Relaxed structures from a DFT study of these cases:
- a 2-atom Ta cluster on bare β-Mo2N(001)
- a single Ta adatom on bare β-Mo2N(001)
- a 3-atom Ta cluster on bare β-Mo2N(001)
- a 4-atom Ta cluster on bare β-Mo2N(001)
- a 5-atom Ta cluster on bare β-Mo2N(001)
- a 6-atom Ta cluster on bare β-Mo2N(001)

They can include metastable forms and reference structures, such as a clean host or a free molecule. Learned potentials proposed many of the starting structures, and made any amorphous part.

A slab (Mo64N32Ta6), relaxed in PBEsol with the first 48 atoms held:
102
Lattice="12.0144 0 0 0 12.0144 0 0 0 24.9" pbc="T T F"
Mo 3.004 0 2
Mo 9.011 0 2
Mo 0 3.004 2
Mo 6.007 3.004 2
Mo 3.004 6.007 2
Mo 9.011 6.007 2
Mo 0 9.011 2
Mo 6.007 9.011 2
N 4.505 1.502 2.11
N 10.513 1.502 2.11
N 1.502 4.505 2.11
N 7.509 4.505 2.11
N 4.505 7.509 2.11
N 10.513 7.509 2.11
N 1.502 10.513 2.11
N 7.509 10.513 2.11
Mo 0 0 2.221
Mo 6.007 0 2.221
Mo 3.004 3.004 2.221
Mo 9.011 3.004 2.221
Mo 0 6.007 2.221
Mo 6.007 6.007 2.221
Mo 3.004 9.011 2.221
Mo 9.011 9.011 2.221
Mo 1.502 1.502 3.975
Mo 7.509 1.502 3.975
Mo 4.505 4.505 3.975
Mo 10.513 4.505 3.975
Mo 1.502 7.509 3.975
Mo 7.509 7.509 3.975
Mo 4.505 10.513 3.975
Mo 10.513 10.513 3.975
N 3.004 0 4.085
N 9.011 0 4.085
N 0 3.004 4.085
N 6.007 3.004 4.085
N 3.004 6.007 4.085
N 9.011 6.007 4.085
N 0 9.011 4.085
N 6.007 9.011 4.085
Mo 4.505 1.502 4.196
Mo 10.513 1.502 4.196
Mo 1.502 4.505 4.196
Mo 7.509 4.505 4.196
Mo 4.505 7.509 4.196
Mo 10.513 7.509 4.196
Mo 1.502 10.513 4.196
Mo 7.509 10.513 4.196
Mo 11.959 6.07 5.908
N 1.543 1.493 6.045
N 4.526 4.513 6.029
N 10.487 4.482 5.997
N 7.515 7.522 6.041
N 4.511 10.501 6.048
N 10.509 10.524 6.038
Mo 6.003 0.003 6.112
N 7.519 1.507 6.076
Mo 3.067 2.928 6.135
Mo 6.014 6.059 6.086
N 1.497 7.504 6.081
Mo 8.954 9.037 6.115
Mo 0.021 11.987 6.102
Mo 11.958 2.893 6.222
Mo 6.021 3.006 6.221
Mo 3.108 6.082 6.215
Mo 0.073 9.042 6.242
Mo 3.001 9.004 6.183
Mo 8.992 3.024 6.254
Mo 9.008 6 6.266
Mo 6.023 9.05 6.271
Mo 3.009 11.991 6.254
Mo 8.969 11.991 6.266
Mo 1.522 4.532 7.753
Mo 10.557 1.46 8.045
Mo 10.609 4.516 8.035
N 0.08 6.125 7.956
Mo 4.489 7.474 8.014
Mo 10.512 7.562 8.032
Mo 1.495 10.451 7.981
Mo 4.519 10.519 8.022
Mo 7.488 10.535 7.962
Mo 10.513 10.462 8.001
Mo 1.436 1.3 8.107
Mo 7.406 1.454 8.1
Mo 4.426 1.627 8.085
Mo 4.567 4.523 8.056
Mo 7.472 4.468 8.126
Mo 1.703 7.523 8.121
Mo 7.584 7.472 8.06
N 6.007 6.035 8.208
N 5.947 0.012 8.285
N 8.95 9.097 8.26
N 11.981 11.862 8.278
N 3.08 9.071 8.375
N 7.539 2.903 9.399
N 4.047 3.306 9.533
Ta 9.234 5.974 9.623
Ta 0.357 3.178 9.656
Ta 9.413 3.033 9.821
Ta 2.656 4.975 9.874
Ta 0.008 5.899 9.963
Ta 2.842 1.936 10.151

A slab (Mo64N32Ta6, net moment 0.5 μB), relaxed in r2SCAN+rVV10 with the first 48 atoms held:
102
Lattice="12.0144 0 0 0 12.0144 0 0 0 24.9" pbc="T T F"
Mo 3.004 0 2
Mo 9.011 0 2
Mo 0 3.004 2
Mo 6.007 3.004 2
Mo 3.004 6.007 2
Mo 9.011 6.007 2
Mo 0 9.011 2
Mo 6.007 9.011 2
N 4.505 1.502 2.11
N 10.513 1.502 2.11
N 1.502 4.505 2.11
N 7.509 4.505 2.11
N 4.505 7.509 2.11
N 10.513 7.509 2.11
N 1.502 10.513 2.11
N 7.509 10.513 2.11
Mo 0 0 2.221
Mo 6.007 0 2.221
Mo 3.004 3.004 2.221
Mo 9.011 3.004 2.221
Mo 0 6.007 2.221
Mo 6.007 6.007 2.221
Mo 3.004 9.011 2.221
Mo 9.011 9.011 2.221
Mo 1.502 1.502 3.975
Mo 7.509 1.502 3.975
Mo 4.505 4.505 3.975
Mo 10.513 4.505 3.975
Mo 1.502 7.509 3.975
Mo 7.509 7.509 3.975
Mo 4.505 10.513 3.975
Mo 10.513 10.513 3.975
N 3.004 0 4.085
N 9.011 0 4.085
N 0 3.004 4.085
N 6.007 3.004 4.085
N 3.004 6.007 4.085
N 9.011 6.007 4.085
N 0 9.011 4.085
N 6.007 9.011 4.085
Mo 4.505 1.502 4.196
Mo 10.513 1.502 4.196
Mo 1.502 4.505 4.196
Mo 7.509 4.505 4.196
Mo 4.505 7.509 4.196
Mo 10.513 7.509 4.196
Mo 1.502 10.513 4.196
Mo 7.509 10.513 4.196
Mo 11.961 6.069 5.927
Mo 9.001 3.024 5.974
N 10.523 4.508 6.004
N 1.53 1.493 6.088
N 7.529 1.508 6.075
Mo 3.028 2.988 6.137
N 4.501 4.51 6.066
Mo 5.978 6.038 6.099
N 1.494 7.505 6.064
N 7.492 7.514 6.061
Mo 8.959 9.024 6.128
N 4.508 10.514 6.071
N 10.508 10.52 6.06
Mo 6.032 0.004 6.172
Mo 11.968 2.892 6.238
Mo 2.979 9.015 6.166
Mo 0.037 12.011 6.176
Mo 5.968 2.933 6.281
Mo 9.015 6.025 6.261
Mo 3.104 6.096 6.276
Mo 6.022 9.033 6.293
Mo 0.035 9.065 6.278
Mo 8.955 11.943 6.295
Mo 2.989 11.986 6.306
Mo 4.552 1.446 7.998
N 8.975 2.891 8.005
Mo 1.491 4.508 7.954
N 0.037 6.05 8.006
Mo 4.542 7.513 8.048
Mo 1.519 10.525 7.999
Mo 7.523 10.502 7.988
Mo 10.537 10.47 8.037
Mo 7.363 1.401 8.104
Mo 1.342 1.475 8.134
Mo 10.522 1.506 8.064
Mo 4.521 4.53 8.116
Mo 7.54 4.538 8.136
Mo 10.542 4.466 8.074
Mo 7.636 7.424 8.089
Mo 10.484 7.46 8.113
Mo 1.645 7.569 8.117
Mo 4.504 10.519 8.05
N 6.033 6.049 8.243
N 3.098 2.836 8.286
N 8.987 9.061 8.307
N 3.038 9.103 8.368
N 5.985 11.911 8.447
N 11.997 11.908 8.378
Ta 3.06 6.083 9.822
Ta 9.386 5.787 9.895
Ta 8.791 3.141 9.994
Ta 11.647 3.173 9.984
Ta 2.348 3.579 10.088
Ta 0.247 5.818 10.06

A slab (Mo64N32Ta6), relaxed in RPBE with the first 48 atoms held:
102
Lattice="12.0144 0 0 0 12.0144 0 0 0 24.9" pbc="T T F"
Mo 3.004 0 2
Mo 9.011 0 2
Mo 0 3.004 2
Mo 6.007 3.004 2
Mo 3.004 6.007 2
Mo 9.011 6.007 2
Mo 0 9.011 2
Mo 6.007 9.011 2
N 4.505 1.502 2.11
N 10.513 1.502 2.11
N 1.502 4.505 2.11
N 7.509 4.505 2.11
N 4.505 7.509 2.11
N 10.513 7.509 2.11
N 1.502 10.513 2.11
N 7.509 10.513 2.11
Mo 0 0 2.221
Mo 6.007 0 2.221
Mo 3.004 3.004 2.221
Mo 9.011 3.004 2.221
Mo 0 6.007 2.221
Mo 6.007 6.007 2.221
Mo 3.004 9.011 2.221
Mo 9.011 9.011 2.221
Mo 1.502 1.502 3.975
Mo 7.509 1.502 3.975
Mo 4.505 4.505 3.975
Mo 10.513 4.505 3.975
Mo 1.502 7.509 3.975
Mo 7.509 7.509 3.975
Mo 4.505 10.513 3.975
Mo 10.513 10.513 3.975
N 3.004 0 4.085
N 9.011 0 4.085
N 0 3.004 4.085
N 6.007 3.004 4.085
N 3.004 6.007 4.085
N 9.011 6.007 4.085
N 0 9.011 4.085
N 6.007 9.011 4.085
Mo 4.505 1.502 4.196
Mo 10.513 1.502 4.196
Mo 1.502 4.505 4.196
Mo 7.509 4.505 4.196
Mo 4.505 7.509 4.196
Mo 10.513 7.509 4.196
Mo 1.502 10.513 4.196
Mo 7.509 10.513 4.196
N 10.522 4.511 6.046
Mo 11.97 6.066 6.025
N 1.529 1.499 6.145
N 7.522 1.504 6.114
Mo 8.999 3.02 6.074
N 4.497 4.507 6.12
N 1.502 7.515 6.096
N 7.494 7.513 6.116
N 4.508 10.515 6.123
N 10.511 10.522 6.11
Mo 6.025 0.001 6.229
Mo 3.015 2.999 6.243
Mo 5.978 6.026 6.202
Mo 2.986 9.015 6.239
Mo 8.967 9.021 6.213
Mo 0.034 0.004 6.251
Mo 11.981 2.916 6.274
Mo 5.977 2.951 6.329
Mo 9.008 6.018 6.297
Mo 3.086 6.078 6.31
Mo 6.012 9.02 6.344
Mo 0.026 9.058 6.324
Mo 8.968 11.956 6.338
Mo 2.994 11.995 6.362
Mo 4.558 1.448 8.089
N 8.979 2.891 8.124
Mo 1.498 4.506 8.074
N 0.042 6.061 8.132
Mo 4.528 7.515 8.149
Mo 1.512 10.524 8.087
Mo 4.513 10.52 8.128
Mo 7.514 10.501 8.075
Mo 10.529 10.475 8.11
Mo 7.383 1.398 8.165
Mo 1.364 1.491 8.213
Mo 10.542 1.51 8.154
Mo 4.502 4.548 8.197
Mo 7.557 4.544 8.236
Mo 10.545 4.473 8.159
Mo 7.613 7.431 8.162
Mo 10.474 7.468 8.186
Mo 1.641 7.559 8.184
N 6.03 6.045 8.39
N 8.983 9.063 8.433
N 3.115 2.836 8.465
N 3.039 9.104 8.473
N 12.003 11.913 8.489
N 5.994 11.923 8.557
Ta 3.058 6.128 10.004
Ta 8.806 3.125 10.14
Ta 9.391 5.767 10.06
Ta 11.633 3.198 10.16
Ta 0.242 5.855 10.207
Ta 2.348 3.611 10.263

A slab (Mo64N32Ta6, net moment 1.3 μB), relaxed in r2SCAN+rVV10 with the first 48 atoms held:
102
Lattice="12.0144 0 0 0 12.0144 0 0 0 24.9" pbc="T T F"
Mo 3.004 0 2
Mo 9.011 0 2
Mo 0 3.004 2
Mo 6.007 3.004 2
Mo 3.004 6.007 2
Mo 9.011 6.007 2
Mo 0 9.011 2
Mo 6.007 9.011 2
N 4.505 1.502 2.11
N 10.513 1.502 2.11
N 1.502 4.505 2.11
N 7.509 4.505 2.11
N 4.505 7.509 2.11
N 10.513 7.509 2.11
N 1.502 10.513 2.11
N 7.509 10.513 2.11
Mo 0 0 2.221
Mo 6.007 0 2.221
Mo 3.004 3.004 2.221
Mo 9.011 3.004 2.221
Mo 0 6.007 2.221
Mo 6.007 6.007 2.221
Mo 3.004 9.011 2.221
Mo 9.011 9.011 2.221
Mo 1.502 1.502 3.975
Mo 7.509 1.502 3.975
Mo 4.505 4.505 3.975
Mo 10.513 4.505 3.975
Mo 1.502 7.509 3.975
Mo 7.509 7.509 3.975
Mo 4.505 10.513 3.975
Mo 10.513 10.513 3.975
N 3.004 0 4.085
N 9.011 0 4.085
N 0 3.004 4.085
N 6.007 3.004 4.085
N 3.004 6.007 4.085
N 9.011 6.007 4.085
N 0 9.011 4.085
N 6.007 9.011 4.085
Mo 4.505 1.502 4.196
Mo 10.513 1.502 4.196
Mo 1.502 4.505 4.196
Mo 7.509 4.505 4.196
Mo 4.505 7.509 4.196
Mo 10.513 7.509 4.196
Mo 1.502 10.513 4.196
Mo 7.509 10.513 4.196
Mo 9.073 8.972 5.871
Mo 0.001 11.988 5.949
N 1.51 7.507 6.049
N 1.484 1.492 6.077
N 7.489 1.506 6.06
N 4.503 4.51 6.076
N 10.505 4.506 6.062
Mo 0.041 5.994 6.13
N 7.523 7.526 6.077
Mo 3.025 8.972 6.135
N 4.507 10.522 6.077
N 10.505 10.509 6.084
Mo 5.997 0.029 6.156
Mo 2.977 3.007 6.175
Mo 8.953 3.014 6.171
Mo 6.022 6.015 6.187
Mo 3.055 0.061 6.278
Mo 9.046 0.086 6.26
Mo 5.999 3.024 6.315
Mo 0.059 3.07 6.277
Mo 3.005 6.001 6.303
Mo 8.941 5.96 6.279
Mo 5.908 8.923 6.259
Mo 12.012 8.997 6.293
N 8.97 8.981 7.934
Mo 7.53 10.486 7.914
N 0.031 0.074 7.976
Mo 4.439 1.542 7.991
Mo 10.55 1.537 8.043
Mo 1.477 4.502 7.984
Mo 7.511 4.527 8.001
Mo 10.499 4.527 8.036
Mo 4.523 7.525 7.991
Mo 7.565 1.475 8.123
Mo 1.629 1.609 8.113
Mo 4.5 4.509 8.058
Mo 7.383 7.427 8.115
Mo 10.511 7.512 8.063
Mo 1.455 7.559 8.075
Mo 1.505 10.52 8.112
Mo 4.465 10.459 8.091
Mo 10.516 10.533 8.221
N 8.986 3.095 8.342
N 0.023 5.954 8.302
N 3.042 8.955 8.325
N 5.856 0.12 8.371
N 3.029 3.102 8.44
N 5.947 5.957 8.423
Ta 9.133 0.096 9.841
Ta 11.956 9.015 9.85
Ta 8.892 9.069 10.005
Ta 6.597 11.152 10.017
Ta 0.188 12.008 10.019
Ta 10.528 10.54 11.375

A slab (Mo64N32Ta6), relaxed in RPBE with the first 48 atoms held:
102
Lattice="12.0144 0 0 0 12.0144 0 0 0 24.9" pbc="T T F"
Mo 3.004 0 2
Mo 9.011 0 2
Mo 0 3.004 2
Mo 6.007 3.004 2
Mo 3.004 6.007 2
Mo 9.011 6.007 2
Mo 0 9.011 2
Mo 6.007 9.011 2
N 4.505 1.502 2.11
N 10.513 1.502 2.11
N 1.502 4.505 2.11
N 7.509 4.505 2.11
N 4.505 7.509 2.11
N 10.513 7.509 2.11
N 1.502 10.513 2.11
N 7.509 10.513 2.11
Mo 0 0 2.221
Mo 6.007 0 2.221
Mo 3.004 3.004 2.221
Mo 9.011 3.004 2.221
Mo 0 6.007 2.221
Mo 6.007 6.007 2.221
Mo 3.004 9.011 2.221
Mo 9.011 9.011 2.221
Mo 1.502 1.502 3.975
Mo 7.509 1.502 3.975
Mo 4.505 4.505 3.975
Mo 10.513 4.505 3.975
Mo 1.502 7.509 3.975
Mo 7.509 7.509 3.975
Mo 4.505 10.513 3.975
Mo 10.513 10.513 3.975
N 3.004 0 4.085
N 9.011 0 4.085
N 0 3.004 4.085
N 6.007 3.004 4.085
N 3.004 6.007 4.085
N 9.011 6.007 4.085
N 0 9.011 4.085
N 6.007 9.011 4.085
Mo 4.505 1.502 4.196
Mo 10.513 1.502 4.196
Mo 1.502 4.505 4.196
Mo 7.509 4.505 4.196
Mo 4.505 7.509 4.196
Mo 10.513 7.509 4.196
Mo 1.502 10.513 4.196
Mo 7.509 10.513 4.196
Mo 9.062 8.976 5.961
Mo 0.009 11.993 6.049
N 1.496 1.5 6.115
N 7.49 1.503 6.114
N 4.505 4.509 6.126
N 10.505 4.503 6.113
N 1.509 7.509 6.099
N 7.516 7.517 6.116
N 4.513 10.522 6.127
N 10.508 10.511 6.146
Mo 6.007 0.016 6.235
Mo 2.984 3.009 6.233
Mo 8.958 3.007 6.248
Mo 0.029 5.999 6.21
Mo 6.016 6.009 6.25
Mo 3.024 8.98 6.209
Mo 3.043 0.044 6.322
Mo 9.042 0.07 6.299
Mo 0.041 3.053 6.323
Mo 3.006 6.006 6.35
Mo 8.959 5.97 6.322
Mo 5.924 8.938 6.304
Mo 0.001 9.002 6.332
Mo 6 3.017 6.366
Mo 7.525 10.501 8.027
N 0.032 0.073 8.099
Mo 4.439 1.544 8.081
Mo 10.538 1.531 8.136
Mo 1.484 4.5 8.07
Mo 4.499 4.509 8.133
Mo 7.508 4.525 8.089
Mo 10.502 4.529 8.11
Mo 4.525 7.52 8.08
Mo 1.455 7.555 8.144
N 8.969 8.983 8.051
Mo 7.562 1.465 8.201
Mo 1.616 1.603 8.175
Mo 7.397 7.429 8.179
Mo 10.522 7.519 8.15
Mo 1.496 10.507 8.209
Mo 4.461 10.468 8.16
Mo 10.517 10.532 8.327
N 0.025 5.953 8.424
N 3.042 8.954 8.441
N 5.843 0.119 8.533
N 3.022 3.091 8.549
N 8.988 3.094 8.454
N 5.955 5.964 8.528
Ta 9.142 0.107 10.022
Ta 11.972 8.986 10.014
Ta 8.89 9.076 10.145
Ta 6.599 11.14 10.178
Ta 0.202 12.005 10.165
Ta 10.549 10.528 11.558
